Relaxed point defects in MgN2Ti2C (P-3m1)

Each is one defect in a periodic cell, named by the atoms that it adds and removes. Nearby atoms may have rearranged, and its site needn't be the most stable one. Unless it was free, the lattice is the bulk crystal's, which may come from another functional.

Cu in place of one Mg atom (C12CuMg11N24Ti24, net moment 0.6 μB), relaxed in r2SCAN:
72
Lattice="6.0542 0 -7.4993 -3.0271 5.2431 -7.4993 3.0271 5.2431 7.4993" pbc="T T T"
C 3.027 5.243 -11.26
Ti 1.511 4.372 -9.973
Ti 4.539 4.366 -9.973
Ti 3.031 6.991 -9.973
N 3.025 3.498 -8.849
N 1.517 6.118 -8.849
N 4.54 6.114 -8.849
Mg 1.514 2.622 -7.499
Mg 4.548 2.612 -7.499
Mg -0.012 5.242 -7.499
Mg 3.027 5.243 -7.502
Mg 4.546 7.875 -7.499
N 3.033 1.745 -6.161
N 1.517 4.369 -6.157
N 4.539 4.372 -6.157
N -0.006 6.987 -6.161
N 3.025 6.987 -6.157
N 6.054 6.997 -6.161
N 6.053 1.77 -6.136
N -1.493 4.359 -6.136
N 4.521 9.6 -6.136
Ti 4.55 0.869 -5.054
Ti -1.522 6.111 -5.054
Ti 6.053 8.749 -5.054
Ti 0.005 3.487 -5.021
Ti 3.031 3.497 -5.033
Ti 6.059 3.504 -5.021
Ti 1.513 6.113 -5.033
Ti 4.537 6.119 -5.033
Ti 3.017 8.739 -5.021
C 1.52 2.621 -3.752
C 6.051 5.249 -3.752
C 1.51 7.859 -3.752
C 3.027 0 -3.75
C -1.514 2.622 -3.75
C 4.544 2.627 -3.748
C 0.003 5.237 -3.748
C 3.027 5.243 -3.75
C 4.534 7.865 -3.748
Ti 3.037 1.747 -2.478
Ti 1.517 4.367 -2.466
Ti 4.541 4.373 -2.466
Ti -0.005 6.982 -2.478
Ti 3.023 6.989 -2.466
Ti 6.049 6.999 -2.478
Ti 0.001 1.737 -2.446
Ti 7.576 4.375 -2.446
Ti 1.504 9.617 -2.446
N 1.533 0.886 -1.363
N 7.547 6.127 -1.363
N 0.001 8.716 -1.363
N 0 3.489 -1.338
N 3.029 3.499 -1.342
N 6.06 3.499 -1.338
N 1.516 6.114 -1.342
N 4.537 6.117 -1.342
N 3.021 8.741 -1.338
Cu 0 0 0
Mg 1.509 2.611 0
Mg 4.541 2.622 0
Mg 0 5.243 0
Mg 3.027 5.243 0.003
Mg 6.066 5.244 0
Mg 1.507 7.874 0
N 1.515 4.372 1.35
N 4.537 4.368 1.35
N 3.029 6.988 1.35
Ti 3.023 3.495 2.474
Ti 1.515 6.12 2.474
Ti 4.543 6.114 2.474
C 1.514 2.622 3.75
C 3.027 5.243 3.76

Cu in place of one Ti atom (C12CuMg12N24Ti23, net moment 1.7 μB), relaxed in r2SCAN:
72
Lattice="6.0542 0 -7.4993 -3.0271 5.2431 -7.4993 3.0271 5.2431 7.4993" pbc="T T T"
C 3.027 5.218 -11.263
Cu 3.027 6.991 -10.091
Ti 1.521 4.408 -9.948
Ti 4.531 4.407 -9.949
N 3.027 3.505 -8.843
N 1.458 6.084 -8.817
N 4.597 6.085 -8.817
Mg 1.509 2.627 -7.502
Mg 4.541 2.631 -7.498
Mg -0.016 5.232 -7.489
Mg 3.028 5.27 -7.527
Mg 1.536 7.85 -7.527
Mg 4.517 7.852 -7.527
N 3.021 1.749 -6.159
N -1.512 4.363 -6.159
N 1.517 4.365 -6.151
N 4.543 4.376 -6.155
N 0.005 6.985 -6.155
N 3.027 6.991 -6.161
N 6.056 6.996 -6.151
N 4.534 9.611 -6.155
N 6.054 1.748 -6.141
Ti 4.545 0.877 -5.022
Ti -0.012 3.492 -5.023
Ti 3.013 3.507 -5.039
Ti 6.055 3.491 -5.022
Ti -1.518 6.119 -5.022
Ti 1.509 6.127 -5.03
Ti 4.535 6.108 -5.03
Ti 3.038 8.738 -5.03
Ti 6.051 8.72 -5.039
C 1.508 2.628 -3.753
C 4.519 2.634 -3.764
C 3.018 5.246 -3.756
C 1.52 7.871 -3.756
C 4.543 7.856 -3.756
C 7.565 7.856 -3.753
C 3.038 0.008 -3.745
C -0.012 5.249 -3.745
C 6.055 5.23 -3.745
Ti 0 1.748 -2.461
Ti 1.52 4.366 -2.468
Ti 3.027 6.991 -2.47
Ti 6.054 6.998 -2.468
Ti 1.508 9.609 -2.468
Ti 3.065 1.737 -2.45
Ti 4.57 4.343 -2.449
Ti 7.54 4.342 -2.45
Ti -0.037 6.978 -2.449
N 1.501 0.866 -1.342
N 0.013 3.488 -1.342
N 3.036 3.491 -1.344
N 6.053 3.56 -1.317
N 1.525 6.11 -1.347
N 4.541 6.13 -1.347
N 7.567 6.131 -1.342
N -0.008 8.733 -1.344
N 3.016 8.732 -1.347
Mg 1.522 2.617 0.001
Mg 0.018 5.235 0.01
Mg 3.035 5.244 -0.003
Mg 9.073 5.239 0.001
Mg 6.053 5.263 0.01
Mg 1.511 7.857 -0.003
N 1.518 4.374 1.341
N 4.536 4.368 1.348
N 3.027 6.991 1.347
Ti 3.044 3.502 2.461
Ti 1.523 6.109 2.476
Ti 4.543 6.129 2.476
C 1.536 2.634 3.735
C 3.036 5.245 3.747

Cu in place of one C atom (C11CuMg12N24Ti24), relaxed in r2SCAN:
72
Lattice="6.0542 0 -7.4993 -3.0271 5.2431 -7.4993 3.0271 5.2431 7.4993" pbc="T T T"
C 4.529 2.651 -11.248
C 0.036 5.245 -11.248
Cu 3.031 5.245 -11.248
C 4.528 7.839 -11.248
Ti 1.369 4.281 -9.829
Ti 4.696 4.287 -9.829
Ti 3.026 7.166 -9.829
N 3.031 3.512 -8.841
N 1.53 6.111 -8.841
N 4.531 6.112 -8.841
Mg 4.544 2.623 -7.498
Mg -3.023 5.245 -7.494
Mg 0.004 5.245 -7.498
Mg 3.031 5.245 -7.502
Mg 4.544 7.867 -7.498
N 6.057 1.735 -6.155
N 3.018 1.754 -6.201
N -1.522 4.379 -6.155
N 1.525 4.369 -6.158
N 4.542 4.379 -6.158
N 0.013 7.002 -6.201
N 3.025 6.987 -6.158
N 6.06 6.98 -6.201
N 4.558 9.621 -6.155
Ti 4.392 0.959 -5.167
Ti -1.362 6.209 -5.167
Ti 6.062 8.566 -5.167
Ti -0.016 3.509 -4.993
Ti 2.996 3.536 -5.02
Ti 6.057 3.475 -4.993
Ti 1.568 6.13 -5.021
Ti 4.528 6.069 -5.021
Ti 3.05 8.751 -4.993
C 3.031 5.245 -3.75
C 1.517 2.624 -3.748
C 4.56 2.596 -3.748
C -0.028 5.246 -3.748
C 6.058 5.245 -3.748
C 1.517 7.867 -3.748
C 4.561 7.894 -3.748
Ti 0.038 1.711 -2.476
Ti 3.05 1.738 -2.504
Ti 1.568 4.363 -2.483
Ti 4.525 4.419 -2.483
Ti 7.587 4.421 -2.476
Ti -0.017 6.981 -2.504
Ti 2.998 6.953 -2.483
Ti 6.058 7.015 -2.504
Ti 1.466 9.603 -2.476
N 1.51 0.878 -1.339
N 0.016 3.493 -1.296
N 3.025 3.506 -1.339
N 6.055 3.51 -1.296
N 1.527 6.12 -1.339
N 4.54 6.11 -1.339
N 7.573 6.111 -1.339
N 0.009 8.746 -1.339
N 3.021 8.732 -1.296
Mg 1.523 2.646 -0.021
Mg 4.528 2.64 0.023
Mg 3.03 5.245 0.001
Mg 6.035 5.239 -0.021
Mg 0.026 5.251 0.023
Mg 4.538 7.844 0.023
Mg 1.533 7.85 -0.021
N 1.521 4.38 1.342
N 4.534 4.37 1.342
N 3.036 6.984 1.342
Ti 3.063 3.537 2.486
Ti 1.536 6.071 2.486
Ti 4.493 6.127 2.485
C 3.031 5.245 3.752

Cu in place of one N atom (C12CuMg12N23Ti24), relaxed in r2SCAN:
72
Lattice="6.0542 0 -7.4993 -3.0271 5.2431 -7.4993 3.0271 5.2431 7.4993" pbc="T T T"
C 3.028 5.252 -11.262
Ti 4.546 4.374 -9.963
Ti 3.027 6.991 -10.011
Ti 1.498 4.365 -9.942
N 2.993 3.523 -8.854
N 1.504 6.119 -8.832
N 4.544 6.108 -8.832
Mg 4.372 2.715 -7.606
Mg -0.012 5.248 -7.49
Mg 6.056 5.231 -7.49
Mg 3.014 5.265 -7.504
Mg 4.528 7.842 -7.504
Mg 1.539 7.865 -7.504
Cu 6.054 1.748 -6.3
N 3.033 1.739 -6.157
N -1.509 4.378 -6.157
N 1.524 4.363 -6.162
N 4.552 4.37 -6.152
N -0.005 6.98 -6.152
N 3.027 6.991 -6.164
N 6.055 7.003 -6.162
N 4.534 9.622 -6.152
Ti 0.046 3.464 -5.02
Ti 3.056 3.478 -5.019
Ti 1.562 6.093 -5.027
Ti 4.537 6.171 -5.027
Ti 2.982 8.709 -5.027
Ti 6.055 8.772 -5.019
Ti 4.376 0.776 -4.923
Ti 6.052 3.687 -4.923
Ti -1.347 6.023 -4.923
C 4.548 2.616 -3.762
C 7.559 2.618 -3.762
C 1.51 2.625 -3.743
C 0.022 5.228 -3.737
C 3.021 5.248 -3.747
C 6.057 5.27 -3.737
C 1.52 7.867 -3.747
C 4.539 7.857 -3.747
C 7.566 7.86 -3.743
C 3.003 10.475 -3.737
Ti 0 1.748 -2.458
Ti 3.029 1.741 -2.464
Ti 1.543 4.37 -2.49
Ti 7.561 4.371 -2.464
Ti 3.027 6.991 -2.478
Ti 6.039 7.016 -2.49
Ti 1.5 9.586 -2.49
Ti 4.545 4.384 -2.442
Ti 0.011 6.98 -2.442
N 3.068 3.511 -1.355
N -0.007 8.695 -1.355
N 1.516 0.875 -1.331
N -0.003 3.497 -1.331
N 6.06 3.503 -1.333
N 1.515 6.111 -1.337
N 4.546 6.121 -1.337
N 7.568 6.114 -1.331
N 3.021 8.741 -1.337
Mg 1.679 2.72 -0.107
Mg 0.003 10.294 -0.107
Mg 3.039 5.26 0.004
Mg 6.064 5.251 0.009
Mg 1.522 7.846 0.004
Mg 4.52 7.867 0.004
N 1.503 4.368 1.342
N 4.53 4.363 1.337
N 3.027 6.991 1.336
Ti 2.998 3.479 2.48
Ti 4.491 6.093 2.48
Ti 1.518 6.172 2.48
C 3.032 5.244 3.756
